Relaxed point defects in Ag2HgSnTeSe3 (Cm)

Each is one defect in a periodic cell, named by the atoms that it adds and removes. Nearby atoms may have rearranged, and its site needn't be the most stable one. Unless it was free, the lattice is the bulk crystal's, which may come from another functional.

Sb in place of one Te atom (Ag12Hg6SbSe18Sn6Te5, charge -1), relaxed in r2SCAN+rVV10:
48
Lattice="8.626 -4.2666 -6.1828 4.4349 -8.5331 6.2266 -4.4349 -8.5331 -6.2266" pbc="T T T"
Hg 6.003 -12.828 -9.265
Se 4.214 -8.461 -7.97
Sb 4.044 -12.787 -7.424
Ag 4.393 -15.192 -6.311
Ag 4.437 -10.403 -6.262
Ag 0.096 -10.879 -6.225
Ag 4.399 -6.55 -6.198
Se 6.513 -14.878 -4.755
Se -2.113 -10.735 -4.756
Se 2.228 -10.556 -4.764
Se -2.149 -6.352 -4.756
Se 6.548 -19.33 -4.722
Se 2.232 -15.037 -4.75
Se 6.548 -10.738 -4.735
Se 2.184 -6.491 -4.745
Se 6.522 -6.289 -4.734
Hg 6.324 -17.114 -3.22
Sn 10.723 -17.084 -3.221
Hg 1.973 -12.785 -3.243
Sn 6.36 -12.815 -3.229
Hg 10.685 -12.805 -3.181
Sn 1.992 -8.537 -3.19
Hg 6.347 -8.491 -3.215
Hg 1.974 -4.285 -3.182
Sn 6.464 -4.279 -3.07
Se -0.098 -8.517 -1.765
Se 4.29 -12.816 -1.739
Se 8.668 -8.638 -1.739
Se 4.269 -4.266 -1.742
Te 4.16 -17.078 -1.466
Te -0.181 -12.8 -1.49
Te 8.502 -12.771 -1.462
Te 4.179 -8.505 -1.472
Te -0.213 -4.247 -1.475
Ag 0.147 -15.114 0.017
Ag 4.491 -14.75 0.014
Ag 4.468 -10.85 -0.036
Ag 0.113 -10.442 -0.018
Ag 0.134 -6.598 -0.017
Ag 4.533 -6.177 0.022
Ag 8.826 -10.49 0.126
Ag 0.156 -1.951 0.071
Se 2.26 -10.744 1.44
Se 2.285 -6.333 1.434
Se 6.569 -10.587 1.487
Sn 6.415 -8.532 3.033
Sn 2.114 -4.269 2.963
Se 4.348 -8.549 4.53

Sb in place of one Te atom (Ag12Hg6SbSe18Sn6Te5, charge +1), loosely relaxed in r2SCAN+rVV10:
48
Lattice="8.626 -4.2666 -6.1828 4.4349 -8.5331 6.2266 -4.4349 -8.5331 -6.2266" pbc="T T T"
Hg 5.971 -12.921 -9.403
Se 4.186 -9.359 -7.956
Sb 4.099 -12.11 -7.572
Ag 0.071 -10.844 -6.386
Ag 4.419 -7.238 -6.25
Ag 4.484 -14.925 -6.11
Ag 4.549 -10.176 -5.251
Se 6.42 -19.284 -4.967
Se -2.005 -6.491 -4.89
Se 2.174 -14.933 -4.849
Se -2.105 -10.745 -4.785
Se 6.657 -14.748 -4.742
Se 2.074 -10.558 -4.693
Se 2.286 -6.497 -4.706
Se 6.535 -6.255 -4.742
Se 6.881 -10.678 -4.432
Hg 6.142 -17.079 -3.545
Sn -2.288 -4.545 -3.29
Hg 1.931 -12.84 -3.16
Sn 10.689 -8.511 -3.162
Hg 1.946 -4.178 -3.202
Sn 6.394 -4.131 -3.228
Sn 6.436 -12.8 -3.052
Hg 10.713 -12.786 -3.075
Sn 1.898 -8.498 -3.147
Hg 6.196 -8.332 -3.047
Se 4.276 -4.301 -1.79
Se 4.275 -12.732 -1.715
Se -0.193 -8.51 -1.725
Se 8.617 -8.275 -1.644
Te 4.222 -17.009 -1.54
Te -0.227 -4.149 -1.468
Te -0.227 -12.834 -1.436
Te 4.027 -8.582 -1.353
Te 8.58 -13.162 -1.29
Ag 8.68 -10.556 -0.32
Ag 0.195 -6.492 -0.167
Ag 4.71 -14.692 -0.066
Ag 0.259 -10.467 -0.115
Ag 4.388 -6.193 0.022
Ag 0.186 -1.779 0.028
Ag 0.176 -15.16 0.084
Ag 4.315 -10.914 0.187
Se 6.601 -10.56 1.382
Se 2.202 -6.337 1.521
Se 2.128 -10.872 1.622
Sn 6.514 -8.495 2.909
Se 4.458 -8.469 4.42

Sb in place of one Te atom (Ag24Hg12SbSe36Sn12Te11, atomic moments summing to 0.6 μB), loosely relaxed in r2SCAN+rVV10:
96
Lattice="-13.1421 0 -6.2558 -0.1625 8.5331 -12.424 -0.1625 -8.5331 -12.424" pbc="T T T"
Hg -11.651 0.001 -28.008
Se -9.131 0 -26.673
Te -4.844 0.009 -26.347
Ag -8.881 -1.903 -24.936
Ag -8.873 1.906 -24.939
Ag -13.196 -2.404 -24.811
Ag -13.204 2.409 -24.787
Se -6.787 -2.225 -23.425
Se -11.064 -2.036 -23.401
Se -11.058 2.062 -23.399
Se -6.78 2.229 -23.419
Hg -11.343 -4.295 -21.891
Sn -11.297 0.011 -21.857
Hg -6.974 -0.004 -21.895
Hg -11.337 4.309 -21.891
Sn -2.51 -0.006 -21.732
Se -9.037 -4.268 -20.388
Se -4.701 -0.01 -20.394
Se -9.033 4.259 -20.387
Te -4.792 -4.259 -20.123
Te -9.134 0.008 -20.127
Te -4.792 4.282 -20.123
Sb -0.417 0.009 -19.846
Ag -13.157 -6.593 -18.655
Ag -8.817 -6.216 -18.666
Ag -8.822 -2.319 -18.666
Ag -13.178 -1.952 -18.686
Ag -4.464 1.925 -18.683
Ag -13.166 1.964 -18.7
Ag -8.798 6.226 -18.689
Ag -4.468 -1.921 -18.648
Ag -8.823 2.323 -18.642
Ag -13.155 6.605 -18.64
Se -6.671 -6.484 -17.22
Se -11.013 -6.356 -17.211
Se -11.05 -2.229 -17.214
Se -2.334 -2.235 -17.19
Se -6.688 -2.049 -17.196
Se -6.677 2.052 -17.201
Se -11.051 2.233 -17.204
Se -2.35 2.24 -17.188
Se -10.999 6.367 -17.218
Se -6.667 6.495 -17.214
Sn -11.217 -4.298 -15.685
Hg -6.909 -4.288 -15.682
Hg -11.255 -0.005 -15.683
Sn -6.866 0.002 -15.65
Hg -2.549 -0.003 -15.679
Sn -11.216 4.313 -15.692
Hg -6.905 4.28 -15.684
Sn -2.526 -4.283 -15.629
Sn -2.524 4.29 -15.632
Se -4.6 -4.274 -14.153
Se -8.948 -0.007 -14.182
Se -0.249 0 -14.15
Se -4.598 4.27 -14.154
Te -9.068 -4.262 -13.927
Te -0.362 -4.276 -13.89
Te -4.7 0.006 -13.909
Te -9.069 4.274 -13.933
Te -0.36 4.296 -13.891
Ag -13.089 -2.403 -12.561
Ag -8.739 1.945 -12.47
Ag -13.104 2.417 -12.527
Ag -4.385 -6.215 -12.417
Ag -4.37 -2.322 -12.436
Ag -8.745 -1.941 -12.445
Ag -4.372 2.328 -12.422
Ag -4.391 6.221 -12.427
Se -2.248 -6.543 -10.974
Se -6.602 -2.223 -11.004
Se -10.987 -2.036 -11.038
Se -2.24 -2.046 -10.957
Se -2.233 2.043 -10.968
Se -10.979 2.059 -11.044
Se -6.606 2.229 -11.003
Se -2.253 6.538 -10.979
Hg -2.545 -4.323 -9.532
Sn -11.154 0.013 -9.486
Hg -6.814 -0.002 -9.486
Hg -2.546 4.307 -9.539
Sn -6.793 -4.261 -9.439
Sn -2.424 0.001 -9.404
Sn -6.795 4.267 -9.439
Se -0.185 -4.382 -7.995
Se -4.515 -0.002 -7.954
Se -0.184 4.373 -8
Te -8.984 0.01 -7.751
Te -0.265 0.013 -7.658
Ag -4.282 -1.932 -6.212
Ag -4.288 1.944 -6.234
Se -2.133 -2.222 -4.787
Se -2.151 2.224 -4.775
Sn -6.691 0.006 -3.23
Hg -2.355 -0.012 -3.249
Se -0.067 0 -1.724

One Se vacancy (Ag12Hg6Se17Sn6Te6), relaxed in r2SCAN+rVV10:
47
Lattice="8.626 -4.2666 -6.1828 4.4349 -8.5331 6.2266 8.3822 -8.5331 -24.8189" pbc="T T T"
Ag 17.295 -15.017 -24.782
Ag 12.993 -10.701 -24.783
Se 19.303 -19.276 -23.359
Se 10.672 -10.699 -23.363
Se 15.033 -14.999 -23.336
Hg 9.994 -8.516 -22.045
Hg 14.894 -12.774 -21.845
Te 17.116 -16.954 -20.103
Te 12.672 -12.596 -20.084
Te 8.208 -8.356 -19.977
Ag 12.985 -9.937 -19.129
Ag 12.929 -14.965 -18.609
Se 10.936 -10.501 -17.304
Se 15.117 -14.837 -17.138
Se 6.311 -6.125 -16.888
Hg 10.624 -12.722 -15.74
Sn 14.895 -12.779 -15.568
Sn 10.674 -8.532 -15.641
Se 8.595 -8.514 -14.151
Se 12.825 -12.85 -14.079
Ag 8.83 -10.39 -12.323
Ag 8.641 -6.602 -12.3
Ag 12.856 -11.014 -12.181
Ag 13.006 -14.538 -12.009
Se 15.382 -15.071 -11.036
Se 6.348 -6.495 -10.998
Se 10.733 -10.889 -10.615
Hg 10.665 -8.529 -9.351
Hg 6.325 -4.28 -9.396
Sn 10.324 -12.796 -8.778
Te 12.897 -12.835 -7.634
Te 8.434 -8.712 -7.619
Te 4.14 -4.397 -7.634
Ag 8.786 -11.391 -6.714
Ag 8.738 -6.302 -6.226
Se 10.765 -10.583 -4.752
Se 6.512 -6.25 -4.733
Se 2.213 -2.066 -4.697
Hg 6.328 -8.561 -3.311
Sn 10.717 -8.526 -3.181
Sn 6.312 -4.221 -3.14
Se 8.637 -8.449 -1.71
Se 13.046 -12.765 -1.642
Se 4.295 -4.225 -1.579
Ag 8.784 -10.507 -0.104
Ag 4.417 -6.28 0.095
Sn 6.51 -8.516 3.049

As in place of one Se atom (Ag12AsHg6Se17Sn6Te6, charge -1), relaxed in r2SCAN+rVV10:
48
Lattice="8.626 -4.2666 -6.1828 4.4349 -8.5331 6.2266 -4.4349 -8.5331 -6.2266" pbc="T T T"
Se 4.24 -8.535 -7.922
Te 4.141 -12.853 -7.685
Ag 4.412 -15.159 -6.168
Ag 0.018 -10.819 -6.196
Ag 4.398 -10.517 -6.223
Ag 4.486 -6.589 -6.231
Se 6.55 -10.742 -4.751
Se 6.467 -19.299 -4.71
Se 2.18 -15.016 -4.736
Se 6.555 -14.855 -4.731
Se -2.172 -10.713 -4.715
Se 2.183 -10.59 -4.743
Se 2.309 -6.486 -4.696
Se 6.569 -6.301 -4.714
Hg -2.403 -8.225 -3.396
Hg 1.949 -12.786 -3.173
Sn 6.354 -12.792 -3.209
Hg 10.67 -12.81 -3.173
Sn 1.994 -8.545 -3.184
Hg 6.313 -8.53 -3.194
Sn 10.708 -8.515 -3.201
Hg 6.377 -17.074 -3.141
Hg 1.936 -4.282 -3.141
Sn 6.379 -4.272 -3.14
Se 4.295 -12.86 -1.713
Se -0.099 -8.585 -1.75
Se 8.628 -8.534 -1.713
Se 4.286 -4.255 -1.687
Te 4.17 -17.022 -1.457
Te -0.232 -12.854 -1.465
Te -0.253 -4.235 -1.468
Te 8.496 -12.793 -1.441
Te 4.162 -8.547 -1.447
Ag 0.134 -6.608 -0.079
Ag 4.459 -10.901 0.004
Ag 0.161 -10.521 -0.009
Ag 8.777 -10.462 0.034
Ag 4.469 -6.211 0.036
Ag 0.171 -1.914 0.007
Ag 0.077 -15.144 0.094
Ag 4.603 -14.723 0.143
As 2.299 -14.823 1.207
Se 2.267 -10.737 1.493
Se 6.579 -10.598 1.505
Se 2.227 -6.321 1.457
Sn 2.08 -12.911 2.895
Sn 6.431 -8.533 3.037
Se 4.344 -8.509 4.499

As in place of one Se atom (Ag12AsHg6Se17Sn6Te6, charge +1), loosely relaxed in r2SCAN+rVV10:
48
Lattice="8.626 -4.2666 -6.1828 4.4349 -8.5331 6.2266 -4.4349 -8.5331 -6.2266" pbc="T T T"
Hg 6.233 -12.825 -9.509
Se 4.207 -8.547 -7.904
Te 4.102 -12.78 -7.726
Ag 4.341 -15.064 -6.168
Ag 0.074 -10.878 -6.193
Ag 4.651 -10.5 -6.22
Ag 4.375 -6.647 -6.12
Ag 8.805 -19.708 -5.896
Ag 8.9 -14.209 -5.479
Se -2.283 -10.695 -5.003
Se 2.316 -10.607 -4.94
Se 6.507 -19.267 -4.774
Se -2.096 -6.294 -4.785
Se 6.563 -6.329 -4.776
Se 2.12 -14.981 -4.706
Se 6.472 -14.83 -4.657
Se 2.16 -6.534 -4.682
Se 6.671 -10.763 -4.65
Hg 1.997 -12.71 -3.303
Sn 2.006 -8.685 -3.272
Sn 10.663 -8.353 -3.283
Hg 6.338 -17.097 -3.162
Hg 6.369 -8.479 -3.158
Sn 6.366 -4.272 -3.232
Sn 10.734 -17.111 -3.114
Sn 6.288 -12.778 -3.108
Hg 10.548 -12.621 -3.115
Hg 1.947 -4.264 -3.146
As -0.186 -9.133 -1.809
Se 4.201 -12.789 -1.662
Se 8.682 -8.487 -1.678
Se 4.295 -4.254 -1.75
Te -0.14 -11.873 -1.608
Te 4.145 -17.082 -1.459
Te 4.145 -8.514 -1.492
Te -0.176 -4.653 -1.401
Te 8.438 -12.831 -1.349
Ag 0 -2.109 -0.3
Ag 4.568 -14.777 -0.031
Ag 4.531 -10.797 -0.039
Ag 8.766 -10.455 0.028
Ag 0.14 -7.192 -0.037
Ag 4.458 -6.187 -0.008
Se 6.589 -10.587 1.539
Se 2.252 -6.223 1.472
Se 2.494 -10.715 1.69
Sn 6.405 -8.514 3.056
Se 4.295 -8.464 4.51

As in place of one Se atom (Ag12AsHg6Se17Sn6Te6, atomic moments summing to 0.7 μB), relaxed in r2SCAN+rVV10:
48
Lattice="8.626 -4.2666 -6.1828 4.4349 -8.5331 6.2266 -4.4349 -8.5331 -6.2266" pbc="T T T"
Se 4.199 -8.543 -7.927
Te 4.085 -12.784 -7.713
Ag 4.389 -15.085 -6.217
Ag 0.033 -10.859 -6.19
Ag 4.417 -10.49 -6.191
Ag 4.404 -6.611 -6.196
Se 2.174 -15.018 -4.755
Se -2.2 -10.743 -4.769
Se 2.186 -10.559 -4.769
Se -2.203 -6.337 -4.767
Se 6.539 -6.323 -4.753
Se 6.523 -19.282 -4.744
Se 6.512 -14.868 -4.719
Se 6.543 -10.755 -4.721
Se 2.195 -6.51 -4.748
Hg 2.032 -12.768 -3.26
Hg 6.311 -17.091 -3.172
Sn 10.702 -17.098 -3.182
Sn 6.361 -12.808 -3.186
Hg 10.64 -12.8 -3.189
Sn 1.941 -8.54 -3.171
Hg 6.345 -8.52 -3.185
Sn 10.723 -8.51 -3.176
Hg 2.021 -4.289 -3.242
Sn 6.363 -4.274 -3.202
Hg -2.188 -8.55 -3.093
Se 4.289 -12.824 -1.708
Se 8.653 -8.528 -1.694
Se 4.287 -4.254 -1.719
As -0.101 -8.532 -1.588
Te -0.131 -12.756 -1.484
Te 4.166 -8.539 -1.491
Te -0.158 -4.308 -1.483
Te 4.147 -17.06 -1.442
Te 8.503 -12.804 -1.429
Ag 0.117 -15.113 -0.017
Ag 4.463 -10.854 -0.016
Ag 0.118 -10.464 0.02
Ag 8.815 -10.469 0.039
Ag 0.147 -6.605 0.017
Ag 4.483 -6.226 -0.017
Ag 0.123 -1.942 -0.042
Ag 4.477 -14.74 0.065
Se 2.27 -10.764 1.483
Se 6.586 -10.579 1.475
Se 2.284 -6.305 1.479
Sn 6.447 -8.528 3.022
Se 4.348 -8.519 4.492

In in place of one Sn atom (Ag12Hg6InSe18Sn5Te6, charge +1), relaxed in r2SCAN+rVV10:
48
Lattice="8.626 -4.2666 -6.1828 4.4349 -8.5331 6.2266 -4.4349 -8.5331 -6.2266" pbc="T T T"
Hg 6.238 -12.801 -9.349
Se 4.181 -8.534 -7.915
Te 4.043 -12.806 -7.66
Ag 4.408 -15.144 -6.201
Ag 0.074 -10.921 -6.246
Ag 4.438 -10.475 -6.206
Ag 4.426 -6.6 -6.196
Se -2.148 -10.742 -4.758
Se 2.184 -10.592 -4.806
Se 2.177 -6.472 -4.802
Se -2.163 -6.328 -4.764
Se 6.523 -19.275 -4.723
Se 2.187 -15.003 -4.725
Se 6.521 -14.856 -4.717
Se 6.55 -10.725 -4.721
Se 6.548 -6.34 -4.736
Hg 1.892 -12.711 -3.277
Hg 1.881 -4.34 -3.286
Hg 6.29 -17.06 -3.17
Sn 10.696 -17.073 -3.182
Sn 6.328 -12.783 -3.198
Hg 10.611 -12.782 -3.221
In 1.96 -8.534 -3.234
Hg 6.241 -8.527 -3.156
Sn 10.703 -8.527 -3.18
Sn 6.328 -4.282 -3.209
Se 4.213 -4.285 -1.754
Se 4.217 -12.771 -1.733
Se -0.129 -8.53 -1.702
Se 8.61 -8.529 -1.708
Te -0.192 -12.811 -1.451
Te -0.199 -4.263 -1.455
Te 4.137 -17.073 -1.412
Te 8.498 -12.797 -1.437
Te 4.126 -8.534 -1.421
Ag 0.147 -15.168 0.011
Ag 4.501 -14.699 -0.031
Ag 4.527 -10.877 0.001
Ag 0.142 -10.46 -0.018
Ag 8.842 -10.458 0.01
Ag 0.17 -6.616 -0.004
Ag 4.547 -6.187 -0.038
Ag 0.173 -1.916 -0.008
Se 2.297 -6.301 1.443
Se 2.273 -10.754 1.455
Se 6.621 -10.587 1.497
Sn 6.417 -8.528 3.024
Se 4.312 -8.536 4.487

In in place of one Sn atom (Ag24Hg12InSe36Sn11Te12, charge -1), relaxed in r2SCAN+rVV10:
96
Lattice="-13.1421 0 -6.2558 -0.1625 8.5331 -12.424 -0.1625 -8.5331 -12.424" pbc="T T T"
Hg -11.316 -0.016 -27.977
Se -9.109 -0.003 -26.513
Te -4.899 0.006 -26.306
Ag -13.261 -2.318 -24.9
Ag -8.911 -1.984 -24.859
Ag -8.91 1.985 -24.868
Ag -13.268 2.32 -24.882
Se -6.761 -2.235 -23.421
Se -11.14 -2.051 -23.415
Se -11.139 2.046 -23.417
Se -6.764 2.231 -23.414
Hg -11.354 -4.268 -21.886
Sn -11.308 -0.003 -21.866
Hg -6.979 -0.009 -21.909
Hg -11.352 4.25 -21.881
Sn -2.603 -0.004 -21.838
Se -9.038 -4.263 -20.391
Se -4.687 -0.006 -20.37
Se -9.036 4.248 -20.387
Te -4.779 -4.275 -20.118
Te -9.135 0.005 -20.14
Te -0.451 0.005 -20.099
Te -4.777 4.279 -20.116
Ag -13.159 -6.616 -18.682
Ag -8.815 -2.319 -18.66
Ag -13.175 -1.95 -18.67
Ag -13.173 1.948 -18.685
Ag -8.836 6.204 -18.668
Ag -13.169 6.613 -18.661
Ag -8.84 -6.181 -18.628
Ag -4.482 -1.951 -18.632
Ag -4.473 1.946 -18.644
Ag -8.82 2.32 -18.638
Se -6.684 -6.493 -17.248
Se -11.052 -6.338 -17.182
Se -11.041 -2.226 -17.213
Se -2.337 -2.228 -17.182
Se -6.692 -2.061 -17.177
Se -6.687 2.051 -17.183
Se -11.048 2.216 -17.205
Se -2.342 2.223 -17.17
Se -11.044 6.329 -17.191
Se -6.702 6.484 -17.239
Hg -6.909 -4.374 -15.728
Sn -11.209 -4.278 -15.658
Hg -11.251 -0.014 -15.682
Sn -6.87 -0.004 -15.65
Hg -2.557 -0.012 -15.66
Sn -11.21 4.273 -15.661
Hg -6.906 4.348 -15.731
Sn -2.531 -4.271 -15.621
Sn -2.529 4.268 -15.617
Se -4.609 -4.263 -14.156
Se -8.946 -0.008 -14.169
Se -4.61 4.255 -14.158
Se -0.247 -0.007 -14.141
Te -0.367 -4.274 -13.877
Te -9.038 -4.241 -13.932
Te -4.712 0.005 -13.901
Te -9.039 4.247 -13.934
Te -0.366 4.28 -13.873
Ag -13.085 -2.327 -12.457
Ag -4.372 6.225 -12.453
Ag -4.372 -6.217 -12.437
Ag -4.379 -2.324 -12.431
Ag -8.733 -1.937 -12.422
Ag -8.732 1.935 -12.439
Ag -13.091 2.327 -12.44
Ag -4.385 2.328 -12.419
Se -2.237 -6.496 -10.972
Se -6.595 -2.217 -10.97
Se -10.953 -2.053 -10.987
Se -2.247 -2.051 -10.962
Se -10.952 2.047 -10.993
Se -2.247 2.044 -10.968
Se -6.601 2.212 -10.969
Se -2.245 6.486 -10.966
Sn -6.784 -4.271 -9.422
Hg -2.453 -4.297 -9.441
Sn -11.132 -0.002 -9.439
Hg -6.805 -0.008 -9.423
Sn -2.43 -0.003 -9.415
Sn -6.786 4.266 -9.425
Hg -2.451 4.275 -9.44
Se -0.147 -4.266 -7.927
Se -4.496 -0.016 -7.926
Se -0.146 4.252 -7.927
Te -8.979 0.016 -7.687
Te -0.271 0.004 -7.669
Ag -4.296 -1.943 -6.168
Ag -4.283 1.933 -6.204
Se -2.149 -2.22 -4.741
Se -2.157 2.212 -4.736
In -6.734 -0.003 -3.225
Hg -2.461 -0.014 -3.189
Se -0.085 -0.01 -1.738

In in place of one Sn atom (Ag24Hg12InSe36Sn11Te12, atomic moments summing to 0.7 μB), relaxed in r2SCAN+rVV10:
96
Lattice="-13.1421 0 -6.2558 -0.1625 8.5331 -12.424 -0.1625 -8.5331 -12.424" pbc="T T T"
Hg -11.327 -0.02 -28.007
Se -9.106 -0.001 -26.543
Te -4.88 -0.006 -26.307
Ag -13.259 -2.328 -24.891
Ag -8.914 -1.958 -24.87
Ag -8.902 1.956 -24.87
Ag -13.262 2.32 -24.88
Se -6.768 -2.225 -23.421
Se -11.132 -2.07 -23.415
Se -11.13 2.05 -23.42
Se -6.765 2.218 -23.417
Hg -11.349 -4.279 -21.881
Sn -11.303 -0.008 -21.879
Hg -6.977 -0.008 -21.888
Hg -11.35 4.258 -21.886
Sn -2.591 0.004 -21.846
Se -9.037 -4.278 -20.387
Se -4.677 -0.009 -20.373
Se -9.038 4.254 -20.396
Te -4.778 -4.268 -20.129
Te -9.135 0 -20.139
Te -0.433 -0.001 -20.101
Te -4.777 4.264 -20.123
Ag -13.164 -6.612 -18.675
Ag -8.819 -2.329 -18.661
Ag -13.175 -1.952 -18.669
Ag -13.174 1.941 -18.681
Ag -8.829 6.196 -18.671
Ag -13.171 6.602 -18.661
Ag -8.835 -6.202 -18.637
Ag -4.477 -1.945 -18.632
Ag -4.468 1.932 -18.642
Ag -8.82 2.323 -18.648
Se -6.685 -6.485 -17.238
Se -11.05 -6.346 -17.192
Se -11.042 -2.231 -17.208
Se -2.335 -2.225 -17.179
Se -6.693 -2.062 -17.183
Se -6.686 2.052 -17.19
Se -11.043 2.207 -17.209
Se -2.336 2.222 -17.174
Se -11.042 6.326 -17.203
Se -6.7 6.474 -17.242
Hg -6.905 -4.352 -15.717
Sn -11.207 -4.288 -15.658
Hg -11.256 -0.014 -15.675
Sn -6.871 -0.003 -15.658
Sn -11.205 4.266 -15.668
Hg -6.907 4.336 -15.72
Sn -2.523 -4.282 -15.63
Hg -2.549 -0.005 -15.646
Sn -2.521 4.283 -15.634
Se -4.6 -4.287 -14.155
Se -8.95 -0.012 -14.174
Se -4.604 4.266 -14.161
Se -0.239 -0.011 -14.142
Te -9.039 -4.256 -13.925
Te -0.362 -4.282 -13.88
Te -4.712 0 -13.905
Te -9.042 4.255 -13.929
Te -0.362 4.277 -13.883
Ag -13.098 -2.326 -12.46
Ag -8.74 1.934 -12.452
Ag -4.375 -6.229 -12.432
Ag -4.386 -2.339 -12.438
Ag -8.745 -1.944 -12.434
Ag -13.098 2.323 -12.448
Ag -4.396 2.33 -12.425
Ag -4.375 6.207 -12.442
Se -2.237 -6.475 -10.964
Se -6.606 -2.212 -10.98
Se -10.964 -2.059 -10.996
Se -2.253 -2.055 -10.97
Se -10.958 2.046 -10.999
Se -2.251 2.053 -10.975
Se -6.613 2.208 -10.978
Se -2.245 6.486 -10.97
Sn -11.129 -0.007 -9.45
Sn -6.784 -4.269 -9.436
Hg -2.448 -4.272 -9.429
Hg -6.811 -0.006 -9.427
Sn -2.434 -0.002 -9.428
Sn -6.791 4.265 -9.437
Hg -2.452 4.27 -9.436
Se -0.146 -4.27 -7.926
Se -4.5 -0.015 -7.934
Se -0.144 4.254 -7.932
Te -8.977 0.004 -7.696
Te -0.276 0.001 -7.679
Ag -4.306 -1.955 -6.197
Ag -4.297 1.94 -6.22
Se -2.167 2.201 -4.751
Se -2.163 -2.197 -4.75
In -6.72 -0.007 -3.235
Hg -2.427 0.004 -3.172
Se -0.066 -0.011 -1.727

One Te vacancy (Ag12Hg6Se18Sn6Te5), relaxed in r2SCAN+rVV10:
47
Lattice="8.626 -4.2666 -6.1828 4.4349 -8.5331 6.2266 8.3822 -8.5331 -24.8189" pbc="T T T"
Sn 15.246 -12.809 -27.756
Ag 12.71 -10.73 -24.925
Ag 17.195 -15.433 -24.44
Se 10.487 -10.759 -23.46
Se 19.103 -19.432 -23.356
Se 14.872 -15.005 -23.387
Hg 14.891 -12.823 -21.808
Te 17.043 -16.922 -20.115
Te 12.67 -12.816 -20.107
Ag 12.971 -10.544 -18.605
Ag 12.667 -15.102 -18.523
Se 14.945 -14.839 -17.204
Se 6.224 -6.325 -17.173
Se 10.771 -10.559 -17.125
Hg 15.556 -17.088 -15.994
Hg 10.469 -12.944 -15.824
Sn 10.571 -8.527 -15.553
Sn 14.946 -12.85 -15.536
Se 12.782 -13.096 -14.204
Se 8.484 -8.513 -14.082
Se 17.287 -17.046 -14.036
Ag 12.863 -11.084 -12.595
Ag 8.652 -10.414 -12.257
Ag 8.623 -6.67 -12.195
Ag 12.977 -14.444 -12.018
Se 15.192 -15.029 -10.9
Se 10.827 -10.745 -10.892
Se 6.393 -6.479 -10.837
Sn 10.74 -12.809 -9.375
Hg 10.975 -8.505 -9.302
Hg 6.308 -4.253 -9.23
Te 8.573 -8.517 -7.768
Te 12.878 -12.942 -7.644
Te 4.062 -4.269 -7.584
Ag 8.77 -10.731 -6.178
Ag 8.423 -6.29 -6.135
Se 6.253 -6.181 -4.763
Se 2.216 -2.037 -4.728
Se 10.859 -10.61 -4.638
Hg 6.282 -8.388 -3.394
Sn 10.74 -8.495 -3.175
Se 8.598 -8.256 -1.802
Se 4.507 -4.26 -1.653
Se 13.05 -12.809 -1.62
Ag 8.708 -10.258 -0.18
Ag 4.31 -6.304 -0.094
Sn 6.461 -8.514 3.024
